Relaxed structures from a DFT study of an adlayer of CH3 on N-terminated ε-TaN(10-11)

They can include metastable forms and reference structures, such as a clean host or a free molecule. Learned potentials proposed many of the starting structures, and made any amorphous part.

A slab (CH3N48Ta48), relaxed in rev-vdW-DF2 with the first 56 atoms held:
100
Lattice="10.7408 0 0 0 10.4199 0 0 0 25" pbc="T T F"
N 3.712 1.023 6
N 9.083 3.628 6
N 3.712 6.233 6
N 9.083 8.838 6
Ta 5.541 0 6.553
Ta 0.17 2.605 6.553
Ta 5.541 5.21 6.553
Ta 0.17 7.815 6.553
Ta 2.224 0 6.961
N 7.594 0.559 6.961
Ta 7.594 2.605 6.961
N 2.224 3.164 6.961
Ta 2.224 5.21 6.961
N 7.594 5.769 6.961
Ta 7.594 7.815 6.961
N 2.224 8.374 6.961
Ta 9.648 0 7.369
Ta 4.277 2.605 7.369
Ta 9.648 5.21 7.369
Ta 4.277 7.815 7.369
N 0.735 1.023 7.922
N 6.106 3.628 7.922
N 0.735 6.233 7.922
N 6.106 8.838 7.922
N 5.292 1.023 8.447
N 10.662 3.628 8.447
N 5.292 6.233 8.447
N 10.662 8.838 8.447
Ta 7.12 0 9
Ta 1.75 2.605 9
Ta 7.12 5.21 9
Ta 1.75 7.815 9
Ta 3.803 0 9.408
N 9.174 0.559 9.408
Ta 9.174 2.605 9.408
N 3.803 3.164 9.408
Ta 3.803 5.21 9.408
N 9.174 5.769 9.408
Ta 9.174 7.815 9.408
N 3.803 8.374 9.408
Ta 0.486 0 9.816
Ta 5.857 2.605 9.816
Ta 0.486 5.21 9.816
Ta 5.857 7.815 9.816
N 2.315 1.023 10.369
N 7.685 3.628 10.369
N 2.315 6.233 10.369
N 7.685 8.838 10.369
N 6.872 1.023 10.894
N 1.501 3.628 10.894
N 6.872 6.233 10.894
N 1.501 8.838 10.894
Ta 8.7 0 11.447
Ta 3.33 2.605 11.447
Ta 8.7 5.21 11.447
Ta 3.33 7.815 11.447
Ta 5.391 5.194 11.85
Ta 0.019 7.802 11.848
N 10.739 0.552 11.866
Ta 0.022 2.59 11.855
N 5.387 3.155 11.86
N 0.013 5.761 11.851
N 5.377 8.363 11.855
Ta 5.387 10.404 11.853
Ta 7.444 2.604 12.274
Ta 2.068 5.215 12.262
Ta 7.433 7.81 12.263
Ta 2.051 10.417 12.276
N 3.898 1.023 12.799
N 9.274 3.629 12.786
N 3.906 6.23 12.792
N 9.278 8.837 12.799
N 3.05 3.615 13.321
N 8.414 6.21 13.319
N 3.039 8.817 13.34
N 8.401 0.985 13.399
Ta 4.98 2.629 13.933
Ta 10.347 5.208 13.923
Ta 4.972 7.828 13.935
Ta 10.322 10.412 13.943
Ta 6.824 10.389 14.249
N 1.618 0.593 14.333
Ta 1.526 2.613 14.254
N 7.001 3.207 14.318
Ta 6.873 5.219 14.273
N 1.638 5.795 14.313
Ta 1.497 7.797 14.267
N 6.999 8.383 14.32
Ta 3.721 0.04 14.599
Ta 9.069 2.653 14.625
Ta 3.73 5.24 14.596
Ta 9.1 7.807 14.587
N 0.045 3.592 15.123
N 5.366 0.982 15.16
N 5.371 6.186 15.161
N 0 8.757 15.159
C 9.741 1.081 16.165
H 9.418 0.067 16.438
H 10.674 1.306 16.7
H 8.95 1.725 16.655

A slab (CH3N48Ta48), relaxed in rev-vdW-DF2 with the first 56 atoms held:
100
Lattice="10.7408 0 0 0 10.4199 0 0 0 25" pbc="T T F"
N 3.712 1.023 6
N 9.083 3.628 6
N 3.712 6.233 6
N 9.083 8.838 6
Ta 5.541 0 6.553
Ta 0.17 2.605 6.553
Ta 5.541 5.21 6.553
Ta 0.17 7.815 6.553
Ta 2.224 0 6.961
N 7.594 0.559 6.961
Ta 7.594 2.605 6.961
N 2.224 3.164 6.961
Ta 2.224 5.21 6.961
N 7.594 5.769 6.961
Ta 7.594 7.815 6.961
N 2.224 8.374 6.961
Ta 9.648 0 7.369
Ta 4.277 2.605 7.369
Ta 9.648 5.21 7.369
Ta 4.277 7.815 7.369
N 0.735 1.023 7.922
N 6.106 3.628 7.922
N 0.735 6.233 7.922
N 6.106 8.838 7.922
N 5.292 1.023 8.447
N 10.662 3.628 8.447
N 5.292 6.233 8.447
N 10.662 8.838 8.447
Ta 7.12 0 9
Ta 1.75 2.605 9
Ta 7.12 5.21 9
Ta 1.75 7.815 9
Ta 3.803 0 9.408
N 9.174 0.559 9.408
Ta 9.174 2.605 9.408
N 3.803 3.164 9.408
Ta 3.803 5.21 9.408
N 9.174 5.769 9.408
Ta 9.174 7.815 9.408
N 3.803 8.374 9.408
Ta 0.486 0 9.816
Ta 5.857 2.605 9.816
Ta 0.486 5.21 9.816
Ta 5.857 7.815 9.816
N 2.315 1.023 10.369
N 7.685 3.628 10.369
N 2.315 6.233 10.369
N 7.685 8.838 10.369
N 6.872 1.023 10.894
N 1.501 3.628 10.894
N 6.872 6.233 10.894
N 1.501 8.838 10.894
Ta 8.7 0 11.447
Ta 3.33 2.605 11.447
Ta 8.7 5.21 11.447
Ta 3.33 7.815 11.447
N 5.375 3.162 11.85
Ta 0.015 7.805 11.844
Ta 5.39 10.402 11.85
N 0.009 0.549 11.855
Ta 0.025 2.59 11.856
Ta 5.38 5.206 11.851
N 0.02 5.765 11.861
N 5.383 8.364 11.855
Ta 7.435 2.601 12.266
Ta 2.087 5.212 12.278
Ta 7.436 7.809 12.264
Ta 2.066 10.415 12.265
N 3.904 1.016 12.793
N 9.274 3.623 12.796
N 3.894 6.251 12.788
N 9.27 8.836 12.793
N 8.411 0.998 13.339
N 8.415 6.206 13.333
N 3.041 8.813 13.331
N 3.057 3.6 13.387
Ta 10.347 0.016 13.934
Ta 4.994 2.605 13.92
Ta 10.361 5.239 13.934
Ta 4.977 7.806 13.925
N 1.636 0.573 14.324
Ta 1.478 2.581 14.267
N 7.005 3.189 14.325
Ta 6.855 5.199 14.252
N 1.605 5.842 14.266
Ta 1.483 7.828 14.256
N 6.999 8.392 14.315
Ta 6.862 10.403 14.265
Ta 3.733 0.018 14.592
Ta 9.103 2.631 14.592
Ta 9.095 7.843 14.594
Ta 3.711 5.188 14.747
N 10.737 3.587 15.15
N 5.376 0.97 15.154
N 5.383 6.173 15.152
N 10.73 8.797 15.16
C 2.973 4.785 16.756
H 2.029 4.232 16.884
H 2.806 5.79 17.198
H 3.755 4.285 17.354

A slab (CH3N48Ta48), relaxed in rev-vdW-DF2 with the first 56 atoms held:
100
Lattice="10.7408 0 0 0 10.4199 0 0 0 25" pbc="T T F"
N 3.712 1.023 6
N 9.083 3.628 6
N 3.712 6.233 6
N 9.083 8.838 6
Ta 5.541 0 6.553
Ta 0.17 2.605 6.553
Ta 5.541 5.21 6.553
Ta 0.17 7.815 6.553
Ta 2.224 0 6.961
N 7.594 0.559 6.961
Ta 7.594 2.605 6.961
N 2.224 3.164 6.961
Ta 2.224 5.21 6.961
N 7.594 5.769 6.961
Ta 7.594 7.815 6.961
N 2.224 8.374 6.961
Ta 9.648 0 7.369
Ta 4.277 2.605 7.369
Ta 9.648 5.21 7.369
Ta 4.277 7.815 7.369
N 0.735 1.023 7.922
N 6.106 3.628 7.922
N 0.735 6.233 7.922
N 6.106 8.838 7.922
N 5.292 1.023 8.447
N 10.662 3.628 8.447
N 5.292 6.233 8.447
N 10.662 8.838 8.447
Ta 7.12 0 9
Ta 1.75 2.605 9
Ta 7.12 5.21 9
Ta 1.75 7.815 9
Ta 3.803 0 9.408
N 9.174 0.559 9.408
Ta 9.174 2.605 9.408
N 3.803 3.164 9.408
Ta 3.803 5.21 9.408
N 9.174 5.769 9.408
Ta 9.174 7.815 9.408
N 3.803 8.374 9.408
Ta 0.486 0 9.816
Ta 5.857 2.605 9.816
Ta 0.486 5.21 9.816
Ta 5.857 7.815 9.816
N 2.315 1.023 10.369
N 7.685 3.628 10.369
N 2.315 6.233 10.369
N 7.685 8.838 10.369
N 6.872 1.023 10.894
N 1.501 3.628 10.894
N 6.872 6.233 10.894
N 1.501 8.838 10.894
Ta 8.7 0 11.447
Ta 3.33 2.605 11.447
Ta 8.7 5.21 11.447
Ta 3.33 7.815 11.447
N 0.005 0.557 11.85
Ta 5.385 5.2 11.844
Ta 0.019 7.798 11.85
Ta 0.009 2.601 11.852
N 5.39 3.16 11.861
N 0.013 5.759 11.855
N 5.379 8.364 11.855
Ta 5.396 10.405 11.856
Ta 7.458 2.607 12.278
Ta 2.066 5.204 12.264
Ta 7.436 7.81 12.265
Ta 2.065 10.416 12.266
N 3.904 1.018 12.796
N 9.264 3.646 12.788
N 3.899 6.231 12.793
N 9.274 8.831 12.793
N 3.045 3.601 13.333
N 8.412 6.208 13.331
N 3.041 8.813 13.339
N 8.427 0.995 13.387
Ta 10.365 -0.001 13.92
Ta 4.991 2.634 13.934
Ta 10.348 5.202 13.925
Ta 4.976 7.831 13.934
N 1.635 0.585 14.325
Ta 1.484 2.594 14.252
N 6.974 3.237 14.266
Ta 6.854 5.223 14.255
N 1.629 5.787 14.315
Ta 1.492 7.798 14.265
N 7.006 8.389 14.324
Ta 6.849 10.397 14.267
Ta 3.733 0.026 14.592
Ta 3.725 5.238 14.594
Ta 9.103 7.833 14.592
Ta 9.081 2.584 14.747
N 5.366 0.982 15.15
N 0.013 3.568 15.152
N 5.359 6.192 15.16
N 0.006 8.785 15.154
C 8.342 2.184 16.757
H 7.397 1.634 16.886
H 8.178 3.19 17.197
H 9.124 1.683 17.354

A slab (CH3N48Ta48), relaxed in rev-vdW-DF2 with the first 56 atoms held:
100
Lattice="10.7408 0 0 0 10.4199 0 0 0 25" pbc="T T F"
N 3.712 1.023 6
N 9.083 3.628 6
N 3.712 6.233 6
N 9.083 8.838 6
Ta 5.541 0 6.553
Ta 0.17 2.605 6.553
Ta 5.541 5.21 6.553
Ta 0.17 7.815 6.553
Ta 2.224 0 6.961
N 7.594 0.559 6.961
Ta 7.594 2.605 6.961
N 2.224 3.164 6.961
Ta 2.224 5.21 6.961
N 7.594 5.769 6.961
Ta 7.594 7.815 6.961
N 2.224 8.374 6.961
Ta 9.648 0 7.369
Ta 4.277 2.605 7.369
Ta 9.648 5.21 7.369
Ta 4.277 7.815 7.369
N 0.735 1.023 7.922
N 6.106 3.628 7.922
N 0.735 6.233 7.922
N 6.106 8.838 7.922
N 5.292 1.023 8.447
N 10.662 3.628 8.447
N 5.292 6.233 8.447
N 10.662 8.838 8.447
Ta 7.12 0 9
Ta 1.75 2.605 9
Ta 7.12 5.21 9
Ta 1.75 7.815 9
Ta 3.803 0 9.408
N 9.174 0.559 9.408
Ta 9.174 2.605 9.408
N 3.803 3.164 9.408
Ta 3.803 5.21 9.408
N 9.174 5.769 9.408
Ta 9.174 7.815 9.408
N 3.803 8.374 9.408
Ta 0.486 0 9.816
Ta 5.857 2.605 9.816
Ta 0.486 5.21 9.816
Ta 5.857 7.815 9.816
N 2.315 1.023 10.369
N 7.685 3.628 10.369
N 2.315 6.233 10.369
N 7.685 8.838 10.369
N 6.872 1.023 10.894
N 1.501 3.628 10.894
N 6.872 6.233 10.894
N 1.501 8.838 10.894
Ta 8.7 0 11.447
Ta 3.33 2.605 11.447
Ta 8.7 5.21 11.447
Ta 3.33 7.815 11.447
Ta 0.021 7.799 11.85
Ta 5.389 10.406 11.847
N 0.007 0.548 11.855
Ta 0.017 2.589 11.853
N 5.369 3.157 11.866
Ta 5.392 5.195 11.854
N 0.017 5.76 11.86
N 5.383 8.366 11.851
Ta 7.422 2.602 12.276
Ta 2.074 5.209 12.274
Ta 7.439 7.819 12.262
Ta 2.062 10.415 12.263
N 3.907 1.022 12.799
N 9.268 3.628 12.8
N 3.904 6.233 12.786
N 9.277 8.834 12.792
N 8.41 1.002 13.34
N 8.42 6.219 13.32
N 3.043 8.815 13.319
N 3.03 3.589 13.398
Ta 10.342 0.013 13.935
Ta 4.951 2.597 13.943
Ta 10.35 5.234 13.933
Ta 4.976 7.812 13.923
Ta 1.454 2.574 14.249
N 1.628 0.568 14.32
N 6.988 3.198 14.334
Ta 6.897 5.218 14.254
N 1.63 5.812 14.318
Ta 1.502 7.824 14.273
N 7.009 8.4 14.313
Ta 6.868 10.401 14.267
Ta 9.091 2.645 14.599
Ta 3.698 5.257 14.625
Ta 9.1 7.845 14.595
Ta 3.73 10.412 14.586
N 5.416 6.197 15.123
N 5.371 0.941 15.159
N 10.736 3.587 15.16
N 0 8.791 15.161
C 4.373 3.688 16.163
H 4.066 2.669 16.438
H 5.303 3.925 16.697
H 3.571 4.318 16.654

A slab (CH3N48Ta48), relaxed in rev-vdW-DF2 with the first 56 atoms held:
100
Lattice="10.7408 0 0 0 10.4199 0 0 0 25" pbc="T T F"
N 3.712 1.023 6
N 9.083 3.628 6
N 3.712 6.233 6
N 9.083 8.838 6
Ta 5.541 0 6.553
Ta 0.17 2.605 6.553
Ta 5.541 5.21 6.553
Ta 0.17 7.815 6.553
Ta 2.224 0 6.961
N 7.594 0.559 6.961
Ta 7.594 2.605 6.961
N 2.224 3.164 6.961
Ta 2.224 5.21 6.961
N 7.594 5.769 6.961
Ta 7.594 7.815 6.961
N 2.224 8.374 6.961
Ta 9.648 0 7.369
Ta 4.277 2.605 7.369
Ta 9.648 5.21 7.369
Ta 4.277 7.815 7.369
N 0.735 1.023 7.922
N 6.106 3.628 7.922
N 0.735 6.233 7.922
N 6.106 8.838 7.922
N 5.292 1.023 8.447
N 10.662 3.628 8.447
N 5.292 6.233 8.447
N 10.662 8.838 8.447
Ta 7.12 0 9
Ta 1.75 2.605 9
Ta 7.12 5.21 9
Ta 1.75 7.815 9
Ta 3.803 0 9.408
N 9.174 0.559 9.408
Ta 9.174 2.605 9.408
N 3.803 3.164 9.408
Ta 3.803 5.21 9.408
N 9.174 5.769 9.408
Ta 9.174 7.815 9.408
N 3.803 8.374 9.408
Ta 0.486 0 9.816
Ta 5.857 2.605 9.816
Ta 0.486 5.21 9.816
Ta 5.857 7.815 9.816
N 2.315 1.023 10.369
N 7.685 3.628 10.369
N 2.315 6.233 10.369
N 7.685 8.838 10.369
N 6.872 1.023 10.894
N 1.501 3.628 10.894
N 6.872 6.233 10.894
N 1.501 8.838 10.894
Ta 8.7 0 11.447
Ta 3.33 2.605 11.447
Ta 8.7 5.21 11.447
Ta 3.33 7.815 11.447
Ta 0.015 2.595 11.844
Ta 5.39 5.193 11.85
N 5.375 8.372 11.85
N 0.02 0.555 11.861
N 5.383 3.155 11.855
N 0.009 5.759 11.855
Ta 0.025 7.8 11.856
Ta 5.38 10.416 11.852
Ta 2.087 0.002 12.278
Ta 7.436 2.599 12.264
Ta 2.066 5.205 12.265
Ta 7.435 7.811 12.266
N 3.894 1.041 12.788
N 9.27 3.626 12.793
N 3.904 6.226 12.793
N 9.274 8.833 12.796
N 8.415 0.996 13.333
N 3.041 3.603 13.331
N 8.411 6.208 13.339
N 3.056 8.81 13.387
Ta 10.361 0.029 13.934
Ta 4.977 2.596 13.925
Ta 10.347 5.226 13.934
Ta 4.995 7.814 13.92
N 1.605 0.631 14.266
Ta 1.483 2.618 14.255
N 6.999 3.182 14.315
Ta 6.862 5.193 14.266
N 1.636 5.783 14.324
Ta 1.478 7.791 14.268
N 7.005 8.399 14.325
Ta 6.855 10.409 14.252
Ta 9.095 2.633 14.594
Ta 3.733 5.228 14.592
Ta 9.103 7.841 14.592
Ta 3.711 10.398 14.746
N 5.383 0.962 15.152
N 10.73 3.587 15.159
N 5.376 6.18 15.154
N 10.737 8.797 15.15
C 2.971 9.994 16.755
H 2.029 9.438 16.883
H 2.799 0.579 17.194
H 3.754 9.499 17.355

A slab (C4H12N48Ta48), relaxed in rev-vdW-DF2 with the first 56 atoms held:
112
Lattice="10.7408 0 0 0 10.4199 0 0 0 25" pbc="T T F"
N 3.712 1.023 6
N 9.083 3.628 6
N 3.712 6.233 6
N 9.083 8.838 6
Ta 5.541 0 6.553
Ta 0.17 2.605 6.553
Ta 5.541 5.21 6.553
Ta 0.17 7.815 6.553
Ta 2.224 0 6.961
N 7.594 0.559 6.961
Ta 7.594 2.605 6.961
N 2.224 3.164 6.961
Ta 2.224 5.21 6.961
N 7.594 5.769 6.961
Ta 7.594 7.815 6.961
N 2.224 8.374 6.961
Ta 9.648 0 7.369
Ta 4.277 2.605 7.369
Ta 9.648 5.21 7.369
Ta 4.277 7.815 7.369
N 0.735 1.023 7.922
N 6.106 3.628 7.922
N 0.735 6.233 7.922
N 6.106 8.838 7.922
N 5.292 1.023 8.447
N 10.662 3.628 8.447
N 5.292 6.233 8.447
N 10.662 8.838 8.447
Ta 7.12 0 9
Ta 1.75 2.605 9
Ta 7.12 5.21 9
Ta 1.75 7.815 9
Ta 3.803 0 9.408
N 9.174 0.559 9.408
Ta 9.174 2.605 9.408
N 3.803 3.164 9.408
Ta 3.803 5.21 9.408
N 9.174 5.769 9.408
Ta 9.174 7.815 9.408
N 3.803 8.374 9.408
Ta 0.486 0 9.816
Ta 5.857 2.605 9.816
Ta 0.486 5.21 9.816
Ta 5.857 7.815 9.816
N 2.315 1.023 10.369
N 7.685 3.628 10.369
N 2.315 6.233 10.369
N 7.685 8.838 10.369
N 6.872 1.023 10.894
N 1.501 3.628 10.894
N 6.872 6.233 10.894
N 1.501 8.838 10.894
Ta 8.7 0 11.447
Ta 3.33 2.605 11.447
Ta 8.7 5.21 11.447
Ta 3.33 7.815 11.447
Ta 0.001 2.599 11.845
Ta 5.392 5.196 11.849
N 5.385 8.37 11.849
Ta 5.381 10.416 11.84
N 0.016 0.554 11.851
N 5.38 3.155 11.866
N 0.013 5.76 11.85
Ta 0.016 7.803 11.852
Ta 7.441 2.602 12.282
Ta 2.069 5.201 12.267
Ta 7.459 7.819 12.267
Ta 2.084 10.414 12.267
N 3.897 1.034 12.787
N 9.252 3.642 12.789
N 3.896 6.222 12.786
N 9.267 8.846 12.784
N 8.428 0.99 13.376
N 3.037 3.576 13.389
N 8.436 6.212 13.365
N 3.059 8.803 13.367
Ta 4.954 2.561 13.931
Ta 10.354 5.165 13.912
Ta 4.994 7.786 13.912
Ta 10.365 10.381 13.912
Ta 1.44 2.568 14.214
Ta 6.878 5.192 14.229
Ta 1.484 7.769 14.246
Ta 6.839 10.385 14.227
N 1.595 0.584 14.259
N 6.953 3.202 14.271
N 1.623 5.759 14.312
N 6.978 8.405 14.259
Ta 3.694 5.225 14.617
Ta 9.079 7.773 14.748
Ta 3.696 10.358 14.737
Ta 9.062 2.563 14.753
N 5.367 0.91 15.145
N 5.398 6.165 15.115
N 0.011 8.747 15.143
N 10.73 3.54 15.159
C 4.336 3.638 16.155
H 3.978 2.635 16.43
H 5.278 3.823 16.69
H 3.573 4.307 16.655
C 8.341 2.167 16.77
C 8.348 7.428 16.77
C 2.979 10.016 16.765
H 7.407 1.595 16.892
H 7.4 6.881 16.898
H 2.043 9.449 16.891
H 2.79 0.597 17.206
H 8.162 3.166 17.22
H 8.186 8.439 17.2
H 9.129 1.674 17.368
H 9.125 6.93 17.376
H 3.767 9.533 17.37

A slab (C4H12N48Ta48), relaxed in rev-vdW-DF2 with the first 56 atoms held:
112
Lattice="10.7408 0 0 0 10.4199 0 0 0 25" pbc="T T F"
N 3.712 1.023 6
N 9.083 3.628 6
N 3.712 6.233 6
N 9.083 8.838 6
Ta 5.541 0 6.553
Ta 0.17 2.605 6.553
Ta 5.541 5.21 6.553
Ta 0.17 7.815 6.553
Ta 2.224 0 6.961
N 7.594 0.559 6.961
Ta 7.594 2.605 6.961
N 2.224 3.164 6.961
Ta 2.224 5.21 6.961
N 7.594 5.769 6.961
Ta 7.594 7.815 6.961
N 2.224 8.374 6.961
Ta 9.648 0 7.369
Ta 4.277 2.605 7.369
Ta 9.648 5.21 7.369
Ta 4.277 7.815 7.369
N 0.735 1.023 7.922
N 6.106 3.628 7.922
N 0.735 6.233 7.922
N 6.106 8.838 7.922
N 5.292 1.023 8.447
N 10.662 3.628 8.447
N 5.292 6.233 8.447
N 10.662 8.838 8.447
Ta 7.12 0 9
Ta 1.75 2.605 9
Ta 7.12 5.21 9
Ta 1.75 7.815 9
Ta 3.803 0 9.408
N 9.174 0.559 9.408
Ta 9.174 2.605 9.408
N 3.803 3.164 9.408
Ta 3.803 5.21 9.408
N 9.174 5.769 9.408
Ta 9.174 7.815 9.408
N 3.803 8.374 9.408
Ta 0.486 0 9.816
Ta 5.857 2.605 9.816
Ta 0.486 5.21 9.816
Ta 5.857 7.815 9.816
N 2.315 1.023 10.369
N 7.685 3.628 10.369
N 2.315 6.233 10.369
N 7.685 8.838 10.369
N 6.872 1.023 10.894
N 1.501 3.628 10.894
N 6.872 6.233 10.894
N 1.501 8.838 10.894
Ta 8.7 0 11.447
Ta 3.33 2.605 11.447
Ta 8.7 5.21 11.447
Ta 3.33 7.815 11.447
Ta 0.003 2.602 11.838
Ta 5.381 5.196 11.847
N 5.382 8.366 11.847
Ta 5.388 10.41 11.847
N 0.013 0.554 11.85
N 5.379 3.154 11.866
N 0.006 5.754 11.867
Ta 0.029 7.794 11.854
Ta 2.086 0.004 12.266
Ta 7.441 2.599 12.278
Ta 2.056 5.202 12.278
Ta 7.443 7.816 12.264
N 3.904 1.034 12.789
N 9.26 3.643 12.788
N 3.89 6.229 12.787
N 9.275 8.827 12.785
N 8.429 0.992 13.369
N 3.035 3.582 13.389
N 8.411 6.198 13.375
N 3.063 8.821 13.356
Ta 4.958 2.566 13.93
Ta 10.314 5.162 13.932
Ta 4.976 7.785 13.913
Ta 10.362 10.393 13.916
Ta 1.438 2.57 14.208
Ta 6.848 5.195 14.212
Ta 1.522 7.791 14.242
Ta 6.856 10.375 14.242
N 1.607 0.594 14.255
N 6.954 3.204 14.265
N 1.609 5.774 14.324
N 7.001 8.371 14.312
Ta 3.686 5.245 14.624
Ta 9.067 7.837 14.615
Ta 9.057 2.553 14.745
Ta 3.708 10.366 14.738
N 5.384 0.913 15.143
N 5.396 6.174 15.132
N 0.041 8.77 15.114
N 10.732 3.519 15.159
C 4.332 3.641 16.154
C 9.728 6.25 16.155
H 3.957 2.643 16.425
H 9.406 5.241 16.446
H 8.942 6.898 16.646
H 5.279 3.807 16.687
H 3.587 4.323 16.662
H 10.667 6.477 16.679
C 8.351 2.225 16.784
C 2.979 10.074 16.774
H 7.421 1.648 16.91
H 2.039 9.513 16.898
H 2.791 0.663 17.199
H 8.157 3.227 17.221
H 9.142 1.75 17.391
H 3.759 9.595 17.392

A slab (C4H12N48Ta48), relaxed in rev-vdW-DF2 with the first 56 atoms held:
112
Lattice="10.7408 0 0 0 10.4199 0 0 0 25" pbc="T T F"
N 3.712 1.023 6
N 9.083 3.628 6
N 3.712 6.233 6
N 9.083 8.838 6
Ta 5.541 0 6.553
Ta 0.17 2.605 6.553
Ta 5.541 5.21 6.553
Ta 0.17 7.815 6.553
Ta 2.224 0 6.961
N 7.594 0.559 6.961
Ta 7.594 2.605 6.961
N 2.224 3.164 6.961
Ta 2.224 5.21 6.961
N 7.594 5.769 6.961
Ta 7.594 7.815 6.961
N 2.224 8.374 6.961
Ta 9.648 0 7.369
Ta 4.277 2.605 7.369
Ta 9.648 5.21 7.369
Ta 4.277 7.815 7.369
N 0.735 1.023 7.922
N 6.106 3.628 7.922
N 0.735 6.233 7.922
N 6.106 8.838 7.922
N 5.292 1.023 8.447
N 10.662 3.628 8.447
N 5.292 6.233 8.447
N 10.662 8.838 8.447
Ta 7.12 0 9
Ta 1.75 2.605 9
Ta 7.12 5.21 9
Ta 1.75 7.815 9
Ta 3.803 0 9.408
N 9.174 0.559 9.408
Ta 9.174 2.605 9.408
N 3.803 3.164 9.408
Ta 3.803 5.21 9.408
N 9.174 5.769 9.408
Ta 9.174 7.815 9.408
N 3.803 8.374 9.408
Ta 0.486 0 9.816
Ta 5.857 2.605 9.816
Ta 0.486 5.21 9.816
Ta 5.857 7.815 9.816
N 2.315 1.023 10.369
N 7.685 3.628 10.369
N 2.315 6.233 10.369
N 7.685 8.838 10.369
N 6.872 1.023 10.894
N 1.501 3.628 10.894
N 6.872 6.233 10.894
N 1.501 8.838 10.894
Ta 8.7 0 11.447
Ta 3.33 2.605 11.447
Ta 8.7 5.21 11.447
Ta 3.33 7.815 11.447
Ta 0.021 2.591 11.849
N 0.015 5.765 11.849
Ta 0.01 7.811 11.84
Ta 5.371 10.414 11.844
N 0.01 0.549 11.866
N 5.384 3.155 11.851
Ta 5.386 5.198 11.852
N 5.386 8.369 11.851
Ta 7.439 2.596 12.267
Ta 2.088 5.215 12.267
Ta 7.454 7.809 12.266
Ta 2.07 10.417 12.282
N 3.882 1.037 12.789
N 9.266 3.617 12.786
N 3.897 6.241 12.785
N 9.267 8.848 12.787
N 8.407 0.972 13.389
N 3.065 3.608 13.365
N 8.43 6.198 13.367
N 3.058 8.805 13.376
Ta 4.983 2.56 13.912
Ta 10.364 5.18 13.911
Ta 4.995 7.776 13.911
Ta 10.324 10.376 13.931
Ta 1.508 2.587 14.229
Ta 6.854 5.164 14.247
Ta 1.469 7.78 14.227
Ta 6.811 10.383 14.214
N 1.582 0.597 14.271
N 6.994 3.153 14.313
N 1.607 5.801 14.259
N 6.966 8.399 14.259
Ta 9.065 2.62 14.617
Ta 3.709 5.168 14.749
Ta 9.066 7.753 14.737
Ta 3.691 10.378 14.753
N 0.029 3.559 15.114
N 5.382 6.142 15.143
N 10.738 8.725 15.146
N 5.36 0.934 15.16
C 9.709 1.033 16.155
H 9.348 0.032 16.433
H 10.652 1.215 16.689
H 8.949 1.706 16.654
C 2.973 4.83 16.77
C 8.349 7.408 16.764
C 2.971 9.979 16.77
H 2.02 4.293 16.897
H 7.415 6.837 16.892
H 2.036 9.409 16.894
H 2.794 0.558 17.22
H 2.819 5.844 17.195
H 8.155 8.41 17.202
H 3.744 4.328 17.38
H 9.138 6.932 17.371
H 3.76 9.486 17.366

A slab (C4H12N48Ta48), relaxed in rev-vdW-DF2 with the first 56 atoms held:
112
Lattice="10.7408 0 0 0 10.4199 0 0 0 25" pbc="T T F"
N 3.712 1.023 6
N 9.083 3.628 6
N 3.712 6.233 6
N 9.083 8.838 6
Ta 5.541 0 6.553
Ta 0.17 2.605 6.553
Ta 5.541 5.21 6.553
Ta 0.17 7.815 6.553
Ta 2.224 0 6.961
N 7.594 0.559 6.961
Ta 7.594 2.605 6.961
N 2.224 3.164 6.961
Ta 2.224 5.21 6.961
N 7.594 5.769 6.961
Ta 7.594 7.815 6.961
N 2.224 8.374 6.961
Ta 9.648 0 7.369
Ta 4.277 2.605 7.369
Ta 9.648 5.21 7.369
Ta 4.277 7.815 7.369
N 0.735 1.023 7.922
N 6.106 3.628 7.922
N 0.735 6.233 7.922
N 6.106 8.838 7.922
N 5.292 1.023 8.447
N 10.662 3.628 8.447
N 5.292 6.233 8.447
N 10.662 8.838 8.447
Ta 7.12 0 9
Ta 1.75 2.605 9
Ta 7.12 5.21 9
Ta 1.75 7.815 9
Ta 3.803 0 9.408
N 9.174 0.559 9.408
Ta 9.174 2.605 9.408
N 3.803 3.164 9.408
Ta 3.803 5.21 9.408
N 9.174 5.769 9.408
Ta 9.174 7.815 9.408
N 3.803 8.374 9.408
Ta 0.486 0 9.816
Ta 5.857 2.605 9.816
Ta 0.486 5.21 9.816
Ta 5.857 7.815 9.816
N 2.315 1.023 10.369
N 7.685 3.628 10.369
N 2.315 6.233 10.369
N 7.685 8.838 10.369
N 6.872 1.023 10.894
N 1.501 3.628 10.894
N 6.872 6.233 10.894
N 1.501 8.838 10.894
Ta 8.7 0 11.447
Ta 3.33 2.605 11.447
Ta 8.7 5.21 11.447
Ta 3.33 7.815 11.447
Ta 0.021 2.591 11.849
N 0.015 5.765 11.849
Ta 0.01 7.811 11.84
Ta 5.371 10.414 11.844
N 0.01 0.55 11.866
N 5.384 3.155 11.85
Ta 5.386 5.198 11.852
N 5.386 8.369 11.851
Ta 7.439 2.596 12.267
Ta 2.088 5.215 12.267
Ta 7.454 7.809 12.266
Ta 2.07 10.417 12.282
N 3.882 1.037 12.789
N 9.266 3.617 12.786
N 3.897 6.241 12.785
N 9.267 8.848 12.787
N 8.407 0.972 13.389
N 3.065 3.607 13.364
N 8.43 6.198 13.367
N 3.058 8.805 13.376
Ta 4.984 2.56 13.912
Ta 10.364 5.181 13.911
Ta 4.995 7.776 13.912
Ta 10.325 10.376 13.931
Ta 1.508 2.588 14.229
Ta 6.854 5.164 14.247
Ta 1.469 7.78 14.227
Ta 6.81 10.383 14.214
N 1.583 0.598 14.271
N 6.994 3.154 14.312
N 1.607 5.8 14.259
N 6.966 8.399 14.259
Ta 9.065 2.62 14.617
Ta 3.709 5.168 14.748
Ta 9.066 7.754 14.737
Ta 3.692 10.378 14.752
N 0.028 3.561 15.114
N 5.381 6.142 15.143
N 10.739 8.725 15.145
N 5.36 0.935 15.159
C 9.712 1.035 16.153
H 9.37 0.026 16.428
H 8.935 1.691 16.649
H 10.649 1.236 16.69
C 2.973 4.824 16.768
C 8.347 7.417 16.764
C 2.969 9.981 16.769
H 2.024 4.28 16.895
H 7.414 6.845 16.892
H 2.038 9.403 16.89
H 2.781 0.559 17.217
H 2.813 5.836 17.195
H 8.15 8.42 17.198
H 3.747 4.325 17.377
H 9.136 6.944 17.376
H 3.758 9.495 17.37
